Relaxed surfaces of KTe2In2P (P-4m2)

Miller indices refer to the conventional cell with roughly a = 4.3 Å, c = 10.2 Å. A slab's termination, or an adsorbate's site, needn't be the most stable one. Unless it was free, the lattice is the bulk crystal's, which may come from another functional.

A (001) slab (4 In, 2 K, 2 P and 4 Te atoms), relaxed in r2SCAN+rVV10:
12
Lattice="6.0577 0 0 0 6.0577 0 0 0 26.0495" pbc="T T F"
K 0 0 8.374
Te 3.029 0 9.822
Te 0 3.029 9.822
In 1.585 1.585 11.599
In 4.473 4.473 11.599
P 0 0 12.919
P 3.029 3.029 13.13
In 4.614 1.444 14.45
In 1.444 4.614 14.45
Te 3.029 0 16.228
Te 0 3.029 16.228
K 3.029 3.029 17.676

A (001) slab (2 In, 1 K, 1 P and 2 Te atoms), relaxed in r2SCAN+rVV10 with the first 2 atoms held:
6
Lattice="4.2834 0 0 0 4.2834 0 0 0 24.0185" pbc="T T F"
In 0 2.142 11.6
P 0 0 13.025
K 0 0 8.229
Te 2.142 2.142 9.691
In 2.142 0 14.534
Te 2.142 2.142 16.231
